Relaxed point defects in Bi3ScS6 (R-3)

Each is one defect in a periodic cell, named by the atoms that it adds and removes. Nearby atoms may have rearranged, and its site needn't be the most stable one. Unless it was free, the lattice is the bulk crystal's, which may come from another functional.

One S vacancy (Bi18S35Sc6, charge +2), loosely relaxed in r2SCAN+rVV10:
59
Lattice="5.8703 -10.1676 0 -5.8703 -10.1676 0 0 0 -13.0884" pbc="T T T"
S 2.193 -13.851 -12.252
S -0.836 -11.602 -12.286
S -1.211 -15.563 -12.147
S -4.634 -8.448 -11.692
S 3.82 -9.766 -11.573
S 0.713 -1.919 -11.616
Bi 0.857 -9.491 -11.357
Bi -2.802 -6.219 -11.354
Bi 1.786 -4.663 -11.314
Sc 0.053 -13.575 -10.874
Bi -0.873 -17.612 -10.519
Bi 4.001 -12.25 -10.51
Bi -3.077 -10.77 -10.531
S 2.007 -7.126 -10.284
S -0.723 -4.821 -10.252
S -1.339 -8.395 -10.224
S -2.17 -13.215 -9.621
S 1.344 -11.791 -9.562
S 0.884 -15.579 -9.438
Sc -0.008 -6.8 -8.753
S -3.806 -10.408 -7.964
S 4.535 -11.788 -7.911
S 1.321 -5.18 -7.235
S 0.728 -8.656 -7.089
S -1.978 -6.397 -7.099
Bi -2.75 -12.997 -7.018
Bi 1.896 -11.299 -6.977
Bi 1.179 -15.99 -6.851
Sc 0.117 -0.237 -6.333
Bi -1.951 -8.953 -6.163
Bi 2.76 -7.209 -6.098
Bi -0.836 -4.063 -6.089
S -1.293 -15.084 -5.969
S -0.752 -11.591 -5.928
S 2.08 -13.781 -5.799
S -4.591 -8.421 -5.293
S 3.75 -9.875 -5.25
S 0.996 -2.127 -5.072
Sc -0.107 -13.532 -4.337
S -1.363 -8.536 -3.589
S 2.16 -7.017 -3.59
S -0.828 -4.747 -3.522
S 0.687 -15.514 -2.88
S 1.263 -11.979 -2.859
S -2.062 -13.29 -2.709
Bi 3.049 -9.705 -2.669
Bi -3.989 -8.053 -2.67
Bi 0.927 -2.772 -2.446
Sc -0.066 -6.81 -2.194
Bi -1.841 -15.813 -1.755
Bi 2.756 -14.118 -1.786
Bi -0.926 -10.852 -1.763
S -0.761 -18.464 -1.692
S -3.847 -10.484 -1.557
S 4.506 -11.773 -1.527
S 0.804 -8.822 -0.866
S -2.229 -6.514 -0.859
S 1.332 -5.138 -0.797
Sc 5.827 -10.136 -0.054

One S vacancy (Bi18S35Sc6, charge -2), relaxed in r2SCAN+rVV10:
59
Lattice="5.8703 -10.1676 0 -5.8703 -10.1676 0 0 0 -13.0884" pbc="T T T"
Sc 0.072 -0.275 -12.91
S 2.125 -13.862 -12.319
S -0.837 -11.554 -12.28
S -1.325 -15.277 -12.193
S -4.601 -8.531 -11.775
S 3.863 -9.848 -11.552
Bi 0.838 -9.503 -11.401
Bi -2.77 -6.202 -11.447
Bi 1.924 -4.724 -11.291
S 0.78 -2.003 -11.348
Sc 0.013 -13.524 -10.892
Bi -0.837 -17.603 -10.547
Bi 3.852 -12.325 -10.502
Bi -2.986 -10.769 -10.448
S -1.316 -8.362 -10.283
S -0.747 -4.871 -10.316
S 2.049 -7.157 -10.246
S 0.826 -15.558 -9.528
S -2.128 -13.226 -9.496
S 1.351 -11.816 -9.546
Sc -0.02 -6.778 -8.729
S -0.742 -18.293 -7.961
S 4.529 -11.951 -7.944
S -3.72 -10.481 -7.893
S 1.282 -5.166 -7.256
S 0.729 -8.725 -7.214
S -2.026 -6.473 -7.159
Bi 0.913 -16.231 -6.949
Bi -2.841 -12.984 -6.919
Bi 1.996 -11.403 -6.91
Sc 5.799 -10.165 -6.564
Bi 2.858 -7.416 -6.188
Bi -1.813 -8.966 -6.065
Bi -0.917 -4.116 -6.11
S -0.735 -11.643 -5.981
S -1.301 -15.155 -5.903
S 2.043 -13.88 -5.863
S 3.65 -9.845 -5.281
S -4.537 -8.478 -5.207
S 0.731 -1.999 -5.156
Sc -0.049 -13.503 -4.303
S -1.195 -8.596 -3.572
S 2.292 -7.011 -3.561
S -0.824 -4.837 -3.561
S 1.346 -11.894 -2.947
S 0.652 -15.482 -2.806
S -2.055 -13.161 -2.837
Bi 1.03 -18.303 -2.62
Bi 0.928 -2.648 -2.559
Bi 3.775 -8.919 -2.283
Sc -0.001 -6.844 -2.189
Bi -0.823 -10.817 -1.92
Bi 2.801 -14.147 -1.842
Bi -1.982 -15.835 -1.659
S -3.946 -10.513 -1.555
S 4.583 -11.779 -1.417
S -2.172 -6.44 -0.889
S 0.804 -8.802 -0.823
S 1.33 -5.097 -0.764

One S vacancy (Bi18S35Sc6, charge +1, atomic moments summing to 0.6 μB), loosely relaxed in r2SCAN+rVV10:
59
Lattice="5.8703 -10.1676 0 -5.8703 -10.1676 0 0 0 -13.0884" pbc="T T T"
S 2.171 -13.871 -12.273
S -0.818 -11.559 -12.304
S -1.317 -15.396 -12.196
S 3.813 -9.849 -11.558
S 0.719 -1.959 -11.589
S -4.605 -8.581 -11.542
Bi 0.868 -9.498 -11.349
Bi -2.83 -6.234 -11.342
Bi 1.929 -4.681 -11.329
Sc 0.002 -13.565 -10.918
Bi 3.999 -12.323 -10.504
Bi -3.107 -10.729 -10.532
Bi -0.927 -17.86 -10.275
S -0.746 -4.871 -10.297
S -1.324 -8.403 -10.211
S 2.037 -7.14 -10.243
S -2.167 -13.278 -9.586
S 1.318 -11.796 -9.567
S 0.853 -15.589 -9.515
Sc -0.012 -6.78 -8.762
S -3.785 -10.418 -7.964
S 4.529 -11.786 -7.928
S 1.307 -5.168 -7.228
S 0.715 -8.658 -7.101
S -1.988 -6.399 -7.102
Bi -2.755 -13.014 -7.009
Bi 1.875 -11.303 -6.998
Bi 1.134 -16.002 -6.949
Sc 0.096 -0.178 -6.387
Bi -1.955 -8.941 -6.158
Bi 2.771 -7.244 -6.126
Bi -0.845 -4.038 -6.104
S -1.294 -15.1 -5.95
S 2.06 -13.803 -5.866
S -0.746 -11.596 -5.938
S 3.746 -9.846 -5.258
S -4.592 -8.401 -5.294
S 0.941 -2.073 -5.095
Sc -0.073 -13.536 -4.348
S -1.372 -8.524 -3.591
S 2.167 -7.048 -3.614
S -0.803 -4.737 -3.542
S 1.302 -11.958 -2.891
S 0.706 -15.483 -2.846
S -2.053 -13.239 -2.757
Bi -4.004 -8.035 -2.653
Bi 3.083 -9.64 -2.649
Bi 0.913 -2.743 -2.467
Sc -0.044 -6.807 -2.218
Bi 2.775 -14.117 -1.783
Bi -0.897 -10.846 -1.786
Bi -1.853 -15.716 -1.703
S -0.745 -18.42 -1.595
S 4.534 -11.762 -1.507
S -3.825 -10.467 -1.538
S 0.842 -8.803 -0.871
S -2.223 -6.523 -0.873
S 1.323 -5.109 -0.826
Sc 5.86 -10.148 -0.01

One S vacancy (Bi18S35Sc6, charge -1, atomic moments summing to 0.6 μB), loosely relaxed in r2SCAN+rVV10:
59
Lattice="5.8703 -10.1676 0 -5.8703 -10.1676 0 0 0 -13.0884" pbc="T T T"
Sc 0.049 -0.251 -12.936
S 2.152 -13.837 -12.288
S -0.807 -11.545 -12.271
S -1.324 -15.271 -12.225
S -4.61 -8.528 -11.795
S 3.838 -9.862 -11.58
Bi 0.845 -9.514 -11.355
Bi -2.767 -6.188 -11.424
S 0.748 -2.001 -11.389
Bi 1.935 -4.704 -11.276
Sc 0.013 -13.536 -10.885
Bi -0.856 -17.621 -10.538
Bi 3.88 -12.317 -10.457
Bi -3.007 -10.739 -10.489
S -1.321 -8.371 -10.272
S -0.744 -4.867 -10.29
S 2.048 -7.148 -10.248
S 0.802 -15.581 -9.533
S -2.147 -13.212 -9.529
S 1.336 -11.825 -9.491
Sc -0.018 -6.789 -8.722
S -0.784 -18.311 -7.947
S 4.516 -11.909 -7.891
S -3.697 -10.461 -7.909
S 0.734 -8.717 -7.188
S -2.029 -6.474 -7.153
S 1.291 -5.173 -7.246
Bi 0.903 -16.278 -6.962
Bi -2.837 -12.972 -6.947
Bi 1.952 -11.402 -6.891
Sc -0.01 -20.311 -6.549
Bi -1.804 -8.949 -6.056
Bi 2.828 -7.325 -6.146
Bi -0.927 -4.114 -6.128
S -1.296 -15.156 -5.917
S 2.034 -13.894 -5.908
S -0.757 -11.649 -5.927
S 3.712 -9.817 -5.206
S -4.519 -8.47 -5.16
S 0.772 -2.013 -5.177
Sc -0.008 -13.545 -4.327
S -1.158 -8.578 -3.563
S -0.86 -4.813 -3.568
S 2.277 -6.99 -3.534
S 1.342 -11.903 -2.951
S 0.671 -15.505 -2.826
S -2.073 -13.258 -2.823
Bi 0.899 -2.673 -2.601
Bi 1.008 -18.388 -2.55
Bi 3.758 -9.231 -2.46
Sc 0.002 -6.805 -2.204
Bi -0.736 -10.722 -1.872
Bi 2.779 -14.184 -1.822
Bi -2 -15.646 -1.743
S -3.923 -10.546 -1.566
S 4.564 -11.751 -1.508
S -2.168 -6.445 -0.874
S 0.819 -8.794 -0.808
S 1.329 -5.054 -0.777

One S vacancy (Bi18S35Sc6, charge -3, atomic moments summing to 0.6 μB), loosely relaxed in r2SCAN+rVV10:
59
Lattice="5.8703 -10.1676 0 -5.8703 -10.1676 0 0 0 -13.0884" pbc="T T T"
Sc 0.015 -0.339 -13.061
S -0.823 -11.576 -12.256
S -1.299 -15.351 -12.218
S 2.112 -13.841 -12.185
S -4.607 -8.603 -11.802
S 3.822 -9.907 -11.612
Bi 0.849 -9.471 -11.469
Bi -2.78 -6.218 -11.389
Bi 1.969 -4.709 -11.317
S 0.778 -1.969 -11.3
Sc -0.026 -13.568 -10.85
Bi -0.846 -17.644 -10.557
Bi 3.844 -12.315 -10.457
Bi -3.036 -10.738 -10.431
S -0.75 -4.865 -10.353
S -1.298 -8.344 -10.295
S 2.06 -7.145 -10.268
S 0.78 -15.624 -9.496
S -2.159 -13.215 -9.463
S 1.327 -11.799 -9.461
Sc -0.014 -6.751 -8.75
S -0.804 -18.312 -7.912
S 4.513 -11.861 -7.863
S -3.763 -10.457 -7.851
S 1.249 -5.058 -7.364
S 0.755 -8.654 -7.198
S -2.033 -6.477 -7.19
Bi 0.889 -16.314 -6.94
Bi -2.892 -12.941 -6.905
Bi 1.944 -11.336 -6.894
Sc 5.751 -10.098 -6.418
Bi -1.786 -8.964 -6.086
Bi 2.8 -7.218 -6.074
Bi -0.979 -4.067 -6.143
S -1.282 -15.119 -5.991
S 2.019 -13.864 -6.034
S -0.71 -11.633 -6.021
S -4.441 -8.529 -5.128
S 0.634 -2.018 -5.132
S 3.689 -9.577 -5.001
Sc 0.023 -13.532 -4.352
S 1.939 -6.221 -3.79
S -1.045 -8.678 -3.601
S -1.16 -4.857 -3.561
S 0.644 -15.586 -2.958
S -1.981 -13.127 -2.96
S 1.423 -11.924 -2.984
Bi 0.934 -2.929 -2.59
Bi -4.549 -8.181 -2.509
Sc -0.047 -6.807 -2.223
Bi 4.215 -8.829 -2.122
Bi -1.983 -15.915 -1.91
Bi -0.774 -10.889 -1.927
Bi 2.737 -14.177 -1.796
S -3.921 -10.718 -1.602
S -1.161 -2.154 -1.203
S 0.84 -8.777 -0.881
S -2.18 -6.463 -0.823
S 1.349 -5.175 -0.754

One Sc vacancy (Bi18S36Sc5, charge -3), relaxed in r2SCAN+rVV10:
59
Lattice="5.8703 -10.1676 0 -5.8703 -10.1676 0 0 0 -13.0884" pbc="T T T"
S -1.361 -15.24 -12.284
S 2.143 -13.911 -12.281
S -0.726 -11.541 -12.3
S -4.572 -8.576 -11.555
S 3.854 -9.842 -11.496
S 0.726 -1.907 -11.495
Bi 0.92 -9.517 -11.313
Bi -2.827 -6.224 -11.32
Bi 1.918 -4.606 -11.321
Sc 0.006 -13.56 -10.902
Bi -0.921 -17.611 -10.42
Bi 3.975 -12.34 -10.411
Bi -3.036 -10.711 -10.424
S -1.276 -8.384 -10.264
S 2.039 -7.08 -10.311
S -0.741 -4.863 -10.307
S -2.149 -13.262 -9.551
S 0.822 -15.561 -9.536
S 1.315 -11.828 -9.541
Sc 0.008 -6.777 -8.708
S -0.806 -18.346 -7.921
S 4.564 -11.885 -7.912
S -3.733 -10.444 -7.926
S 1.319 -5.151 -7.271
S 0.763 -8.722 -7.235
S -2.058 -6.454 -7.243
Bi 0.793 -16.377 -6.917
Bi -2.864 -12.839 -6.931
Bi 2.053 -11.447 -6.918
Bi -2.051 -8.881 -6.169
Bi 2.863 -7.491 -6.159
Bi -0.792 -3.954 -6.174
S -1.317 -15.182 -5.819
S 2.06 -13.875 -5.844
S -0.765 -11.609 -5.85
S 3.732 -9.89 -5.166
S -4.566 -8.443 -5.179
S 0.809 -1.984 -5.17
Sc -0.007 -13.557 -4.383
S -1.317 -8.501 -3.552
S -0.818 -4.771 -3.557
S 2.15 -7.072 -3.54
S 0.742 -15.47 -2.782
S -2.037 -13.254 -2.779
S 1.277 -11.951 -2.826
Bi 3.035 -9.625 -2.667
Bi -3.977 -7.99 -2.679
Bi 0.925 -2.721 -2.671
Sc -0.004 -6.773 -2.191
Bi -1.917 -15.727 -1.768
Bi 2.829 -14.111 -1.771
Bi -0.919 -10.816 -1.78
S -0.726 -18.427 -1.594
S -3.854 -10.49 -1.593
S 4.574 -11.758 -1.536
S 0.729 -8.791 -0.794
S -2.141 -6.424 -0.811
S 1.36 -5.093 -0.805
Sc 0 0 0

One Bi vacancy (Bi17S36Sc6, charge -3), relaxed in r2SCAN+rVV10:
59
Lattice="5.8703 -10.1676 0 -5.8703 -10.1676 0 0 0 -13.0884" pbc="T T T"
Sc 5.823 -10.166 -12.99
S 2.121 -13.884 -12.314
S -0.803 -11.534 -12.25
S -1.337 -15.299 -12.237
S 3.663 -10.005 -11.687
S -4.594 -8.634 -11.535
S 0.661 -1.969 -11.507
Bi 0.948 -9.428 -11.301
Bi -2.891 -6.278 -11.254
Bi 1.994 -4.761 -11.269
Sc -0.015 -13.609 -10.868
Bi 3.858 -12.322 -10.551
Bi -3.185 -10.582 -10.568
S -0.774 -4.911 -10.31
S -1.354 -8.379 -10.186
S 2.1 -7.162 -10.196
S 1.219 -11.707 -9.554
S -2.147 -13.43 -9.497
S 1.257 -15.244 -9.413
Sc 0.014 -6.767 -8.761
S -0.808 -18.227 -7.979
S 4.51 -11.827 -7.935
S -3.715 -10.465 -7.914
S 0.763 -8.703 -7.177
S 1.303 -5.158 -7.221
Bi 0.86 -16.314 -7.066
S -2.008 -6.469 -7.116
Bi -2.801 -13.038 -6.989
Bi 1.905 -11.413 -6.975
Sc -0.038 -20.2 -6.63
Bi 2.919 -7.391 -6.224
Bi -0.898 -4.018 -6.183
Bi -1.899 -8.926 -6.133
S -1.28 -15.14 -5.888
S 2.082 -13.839 -5.862
S -0.722 -11.646 -5.941
S 3.704 -9.842 -5.168
S -4.497 -8.455 -5.16
S 0.744 -1.968 -5.206
Sc 0.033 -13.545 -4.371
S 2.193 -7.086 -3.559
S -0.798 -4.772 -3.616
S -1.331 -8.526 -3.547
S 0.745 -15.486 -2.82
S -2.02 -13.233 -2.836
S 1.293 -11.937 -2.832
Bi 0.881 -2.696 -2.652
Bi 3.056 -9.542 -2.565
Bi -3.945 -8.042 -2.567
Sc 0.021 -6.766 -2.22
Bi 2.828 -14.13 -1.783
Bi -1.9 -15.671 -1.697
Bi -0.915 -10.887 -1.719
S 4.601 -11.781 -1.575
S -3.87 -10.525 -1.564
S -0.723 -18.403 -1.531
S -2.139 -6.449 -0.857
S 0.767 -8.779 -0.834
S 1.345 -5.071 -0.821

One Bi vacancy (Bi17S36Sc6, charge -2, atomic moments summing to 0.7 μB), relaxed in r2SCAN+rVV10:
59
Lattice="5.8703 -10.1676 0 -5.8703 -10.1676 0 0 0 -13.0884" pbc="T T T"
Sc 5.837 -10.159 -12.992
S 2.114 -13.903 -12.32
S -0.779 -11.534 -12.257
S -1.346 -15.307 -12.228
S 3.735 -9.947 -11.58
S 0.654 -1.987 -11.497
S -4.692 -8.632 -11.403
Bi 0.947 -9.457 -11.302
Bi -2.928 -6.263 -11.287
Bi 1.99 -4.773 -11.283
Sc -0.03 -13.602 -10.881
Bi 3.882 -12.341 -10.539
Bi -3.197 -10.603 -10.546
S -0.79 -4.941 -10.36
S -1.329 -8.409 -10.254
S 2.099 -7.19 -10.228
S 1.195 -11.707 -9.554
S -2.17 -13.408 -9.514
S 1.282 -15.185 -9.398
Sc 0.008 -6.786 -8.781
S -0.825 -18.214 -7.988
S 4.532 -11.86 -7.946
S -3.697 -10.44 -7.925
S 1.3 -5.149 -7.276
S 0.77 -8.703 -7.194
S -2.011 -6.476 -7.16
Bi 0.858 -16.308 -7.06
Bi -2.803 -13.036 -6.989
Bi 1.897 -11.421 -6.963
Sc -0.037 -20.189 -6.648
Bi 2.927 -7.38 -6.228
Bi -0.897 -4.027 -6.184
Bi -1.876 -8.92 -6.13
S -1.285 -15.129 -5.896
S 2.087 -13.845 -5.851
S -0.714 -11.642 -5.939
S 3.7 -9.836 -5.185
S -4.491 -8.454 -5.182
S 0.724 -1.963 -5.211
Sc 0.029 -13.545 -4.367
S -0.77 -4.768 -3.604
S -1.32 -8.525 -3.539
S 2.198 -7.089 -3.541
S 0.732 -15.49 -2.82
S -2.03 -13.228 -2.836
S 1.3 -11.94 -2.83
Bi 3.068 -9.548 -2.577
Bi -3.953 -8.042 -2.584
Bi 0.882 -2.687 -2.642
Sc 0.029 -6.769 -2.2
Bi 2.817 -14.135 -1.792
Bi -1.892 -15.669 -1.702
Bi -0.907 -10.886 -1.729
S -0.718 -18.403 -1.52
S 4.588 -11.783 -1.53
S -3.851 -10.503 -1.519
S -2.16 -6.473 -0.857
S 0.789 -8.786 -0.817
S 1.331 -5.042 -0.815

One interstitial S atom (Bi18S37Sc6, charge -2), loosely relaxed in r2SCAN+rVV10:
61
Lattice="5.8703 -10.1676 0 -5.8703 -10.1676 0 0 0 -13.0884" pbc="T T T"
S -1.252 -15.386 -12.187
S 2.232 -13.722 -12.202
S -0.922 -11.563 -12.191
S 3.705 -9.841 -12.047
S -4.508 -8.442 -12.046
S 0.818 -2.033 -12.026
Bi 0.76 -9.555 -11.257
Bi -2.802 -6.071 -11.296
Bi 2.02 -4.719 -11.269
Sc 0.014 -13.563 -10.814
Bi -0.841 -17.958 -10.531
Bi 4.248 -12.064 -10.535
Bi -3.409 -10.604 -10.507
S -1.392 -8.359 -10.254
S 2.05 -7.176 -10.272
S -0.691 -4.805 -10.288
S 0 -20.305 -9.471
S 0.773 -15.646 -9.503
S -2.169 -13.171 -9.508
S 1.437 -11.857 -9.514
Sc -0.014 -6.775 -8.77
S -1.014 -18.085 -7.696
S 4.455 -12.166 -7.704
S -3.44 -10.46 -7.682
S 0.749 -8.729 -7.261
S 1.299 -5.156 -7.286
S -2.058 -6.476 -7.232
Bi 0.864 -16.23 -6.875
Bi -2.757 -13.007 -6.893
Bi 1.889 -11.471 -6.891
Sc 5.864 -10.164 -6.833
Bi -1.825 -8.902 -6.083
Bi 2.734 -7.306 -6.082
Bi -0.892 -4.139 -6.08
S 2.04 -13.902 -5.758
S -0.71 -11.644 -5.798
S -1.321 -15.162 -5.718
S 3.685 -9.844 -5.211
S -4.507 -8.44 -5.225
S 0.788 -2.044 -5.196
Sc -0.007 -13.557 -4.242
S -1.264 -8.503 -3.468
S -0.811 -4.807 -3.457
S 2.149 -7.031 -3.436
S 1.263 -11.934 -2.759
S 0.756 -15.459 -2.703
S -2.03 -13.262 -2.695
Bi 3.033 -9.605 -2.666
Bi -3.946 -7.982 -2.689
Bi 0.917 -2.745 -2.66
Sc 0.007 -6.781 -2.073
S -0.707 -18.417 -1.833
S 4.579 -11.744 -1.773
S -3.839 -10.485 -1.833
Bi -1.899 -15.739 -1.692
Bi 2.834 -14.088 -1.709
Bi -0.928 -10.825 -1.684
S -2.146 -6.377 -0.768
S 0.704 -8.811 -0.715
S 1.401 -5.121 -0.731
Sc -5.853 -10.159 -0.248

One interstitial Sc atom (Bi18S36Sc7, charge +3), relaxed in r2SCAN+rVV10:
61
Lattice="5.8703 -10.1676 0 -5.8703 -10.1676 0 0 0 -13.0884" pbc="T T T"
Sc -5.853 -10.174 -13.051
S -1.441 -15.127 -12.337
S 2.086 -14.015 -12.324
S -0.641 -11.526 -12.344
Bi 0.977 -9.433 -11.372
Bi -2.788 -6.304 -11.36
Bi 1.811 -4.601 -11.369
S 3.945 -9.892 -11.295
S -4.633 -8.656 -11.322
S 0.73 -1.836 -11.301
Sc -0.007 -13.55 -10.936
Bi -0.961 -17.277 -10.622
Bi 3.695 -12.532 -10.573
Bi -2.724 -10.849 -10.564
S -1.22 -8.425 -10.263
S 2.063 -7.036 -10.283
S -0.804 -4.878 -10.28
S 0.803 -15.542 -9.56
S -2.154 -13.31 -9.562
S 1.283 -11.812 -9.56
Sc -5.856 -10.172 -9.559
Sc 0.003 -6.782 -8.698
S -0.739 -18.393 -8.044
S 4.576 -11.798 -8.023
S -3.792 -10.487 -8.014
S 1.313 -5.199 -7.195
S 0.707 -8.696 -7.125
S -2.025 -6.446 -7.147
Bi 0.956 -16.239 -6.963
Bi -2.799 -13.082 -6.951
Bi 1.835 -11.368 -6.955
Sc 5.866 -10.159 -6.336
Bi -1.909 -8.907 -6.104
Bi 2.795 -7.351 -6.103
Bi -0.882 -4.072 -6.121
S 2.05 -13.878 -5.989
S -0.735 -11.622 -5.973
S -1.3 -15.171 -5.912
S 3.67 -9.909 -5.165
S -4.569 -8.371 -5.169
S 0.868 -2.031 -5.175
Sc 0.015 -13.554 -4.418
S -1.365 -8.512 -3.561
S 2.187 -7.1 -3.557
S -0.808 -4.728 -3.575
S 0.728 -15.496 -2.868
S -2.049 -13.21 -2.886
S 1.344 -11.951 -2.913
Bi 3.101 -9.634 -2.529
Bi -4.014 -8.028 -2.538
Bi 0.911 -2.67 -2.546
Sc -0.005 -6.777 -2.233
Bi -1.912 -15.67 -1.856
Bi -0.873 -10.85 -1.86
Bi 2.798 -14.131 -1.843
S -0.743 -18.368 -1.373
S 4.55 -11.8 -1.355
S -3.792 -10.495 -1.41
S 0.853 -8.786 -0.866
S -2.178 -6.528 -0.855
S 1.297 -5.008 -0.871

One interstitial Sc atom (Bi18S36Sc7, charge +2, atomic moments summing to 0.7 μB), relaxed in r2SCAN+rVV10:
61
Lattice="5.8703 -10.1676 0 -5.8703 -10.1676 0 0 0 -13.0884" pbc="T T T"
Sc -5.865 -10.159 -12.994
S -0.656 -11.55 -12.351
S -1.434 -15.137 -12.34
S 2.093 -14.013 -12.329
Bi 0.99 -9.467 -11.385
Bi -2.811 -6.328 -11.369
Bi 1.811 -4.577 -11.38
S 3.944 -9.843 -11.254
S -4.603 -8.681 -11.288
S 0.677 -1.849 -11.272
Sc 0.003 -13.566 -10.915
Bi -1.044 -17.215 -10.526
Bi 3.685 -12.591 -10.518
Bi -2.697 -10.82 -10.533
S -1.215 -8.433 -10.268
S 2.013 -7.049 -10.336
S -0.794 -4.903 -10.312
S 0.987 -15.491 -9.559
S -2.16 -13.424 -9.557
S 1.196 -11.743 -9.557
Sc -5.866 -10.158 -9.551
Sc 0.003 -6.784 -8.716
S -0.723 -18.387 -8.012
S 4.564 -11.781 -8.003
S -3.796 -10.506 -8.008
S 1.312 -5.204 -7.204
S 0.714 -8.691 -7.129
S -2.017 -6.451 -7.147
Bi 0.988 -16.218 -6.99
Bi -2.79 -13.107 -6.977
Bi 1.816 -11.357 -6.976
Sc -0.002 -20.327 -6.33
Bi -1.917 -8.914 -6.115
Bi 2.807 -7.356 -6.108
Bi -0.876 -4.058 -6.134
S 2.058 -13.864 -5.988
S -0.741 -11.626 -5.982
S -1.286 -15.175 -5.927
S 3.667 -9.904 -5.163
S -4.553 -8.372 -5.175
S 0.867 -2.039 -5.176
Sc 0.014 -13.553 -4.423
S -1.368 -8.519 -3.577
S 2.193 -7.097 -3.567
S -0.806 -4.717 -3.59
S 0.732 -15.492 -2.873
S -2.052 -13.214 -2.896
S 1.336 -11.951 -2.913
Bi 3.099 -9.632 -2.527
Bi -4.008 -8.033 -2.541
Bi 0.908 -2.661 -2.541
Sc -0.006 -6.774 -2.256
Bi -1.895 -15.672 -1.85
Bi 2.802 -14.121 -1.84
Bi -0.881 -10.859 -1.849
S -0.738 -18.375 -1.393
S 4.55 -11.784 -1.356
S -3.804 -10.493 -1.398
S 0.829 -8.784 -0.889
S -2.174 -6.515 -0.891
S 1.3 -5.01 -0.892

One interstitial Bi atom (Bi19S36Sc6, charge +5), loosely relaxed in r2SCAN+rVV10:
61
Lattice="5.8703 -10.1676 0 -5.8703 -10.1676 0 0 0 -13.0884" pbc="T T T"
S -0.686 -11.582 -12.365
S -1.403 -15.145 -12.336
S 2.096 -13.963 -12.304
S -4.623 -8.582 -11.475
S 0.797 -1.87 -11.469
S 3.901 -9.944 -11.404
Bi 0.965 -9.428 -11.431
Bi -2.741 -6.282 -11.379
Bi 1.804 -4.636 -11.397
Sc -0.002 -13.565 -10.885
Bi -0.972 -17.199 -10.678
Bi -2.637 -10.92 -10.661
Bi 3.62 -12.569 -10.585
S -1.226 -8.439 -10.321
S 2.058 -7.085 -10.328
S -0.772 -4.868 -10.275
S 0.821 -15.571 -9.557
S -2.166 -13.31 -9.562
S 1.272 -11.786 -9.552
Bi -5.827 -10.17 -9.572
Sc 0.009 -6.815 -8.739
S -0.805 -18.361 -7.99
S 4.58 -11.836 -7.961
S -3.698 -10.398 -7.968
S -2.046 -6.481 -7.201
S 1.317 -5.227 -7.23
S 0.691 -8.698 -7.111
Bi 0.95 -16.219 -6.944
Bi -2.804 -13.092 -6.938
Bi 1.788 -11.344 -6.935
Sc 5.861 -10.158 -6.256
Bi -1.908 -8.903 -6.1
Bi 2.778 -7.312 -6.101
Bi -0.904 -4.125 -6.125
S 2.049 -13.88 -6.018
S -0.751 -11.622 -5.977
S -1.327 -15.171 -5.909
S 3.651 -9.92 -5.161
S -4.558 -8.337 -5.162
S 0.866 -2.071 -5.19
Sc 0.017 -13.559 -4.426
S -1.335 -8.539 -3.568
S 2.192 -7.049 -3.567
S -0.849 -4.745 -3.583
S 1.327 -11.933 -2.951
S 0.748 -15.484 -2.891
S -2.066 -13.225 -2.926
Bi 3.076 -9.652 -2.563
Bi -4.002 -7.989 -2.563
Bi 0.92 -2.686 -2.59
Sc -0.002 -6.768 -2.236
Bi -1.898 -15.682 -1.893
Bi 2.819 -14.109 -1.876
Bi -0.916 -10.86 -1.918
S -0.743 -18.362 -1.453
S -3.811 -10.493 -1.53
S 4.539 -11.784 -1.441
S 0.778 -8.81 -0.9
S -2.155 -6.455 -0.854
S 1.34 -5.048 -0.883
Sc -5.848 -10.161 -0.085

One interstitial Bi atom (Bi19S36Sc6, charge +3), loosely relaxed in r2SCAN+rVV10:
61
Lattice="5.8703 -10.1676 0 -5.8703 -10.1676 0 0 0 -13.0884" pbc="T T T"
S -1.381 -15.172 -12.346
S 2.083 -13.945 -12.336
S -0.703 -11.561 -12.347
S -4.647 -8.535 -11.554
S 3.849 -9.931 -11.522
S 0.837 -1.893 -11.548
Bi 0.963 -9.406 -11.375
Bi -2.76 -6.306 -11.377
Bi 1.808 -4.628 -11.389
Sc -0.008 -13.557 -10.913
Bi -0.952 -17.225 -10.664
Bi 3.627 -12.549 -10.64
Bi -2.68 -10.897 -10.647
S -1.268 -8.399 -10.288
S 2.048 -7.079 -10.309
S -0.769 -4.858 -10.32
S -2.152 -13.283 -9.558
S 1.298 -11.829 -9.551
Bi 0.013 -0.022 -9.578
S 0.797 -15.547 -9.549
Sc -0.009 -6.779 -8.736
S -0.797 -18.322 -7.932
S 4.529 -11.9 -7.903
S -3.685 -10.458 -7.895
S 1.308 -5.184 -7.253
S 0.71 -8.704 -7.188
S -2.038 -6.449 -7.194
Bi 0.938 -16.238 -6.94
Bi -2.805 -13.049 -6.934
Bi 1.852 -11.383 -6.934
Sc -5.866 -10.159 -6.274
Bi -1.854 -8.908 -6.111
Bi 2.761 -7.3 -6.133
Bi -0.91 -4.125 -6.13
S 2.052 -13.876 -5.961
S -0.744 -11.621 -5.959
S -1.311 -15.17 -5.903
S 3.648 -9.893 -5.166
S -4.543 -8.358 -5.158
S 0.869 -2.06 -5.159
Sc 0.001 -13.559 -4.409
S 2.173 -7.067 -3.565
S -0.831 -4.759 -3.565
S -1.321 -8.531 -3.549
S 0.741 -15.49 -2.87
S -2.051 -13.233 -2.878
S 1.32 -11.948 -2.922
Bi 3.061 -9.641 -2.575
Bi -3.995 -7.995 -2.575
Bi 0.928 -2.705 -2.576
Sc -0.001 -6.78 -2.211
Bi -1.908 -15.708 -1.887
Bi 2.817 -14.114 -1.875
Bi -0.903 -10.842 -1.888
S -0.735 -18.389 -1.54
S 4.553 -11.783 -1.491
S -3.81 -10.494 -1.549
S 1.34 -5.062 -0.861
S 0.801 -8.808 -0.849
S -2.158 -6.471 -0.847
Sc -5.858 -10.168 -0.092
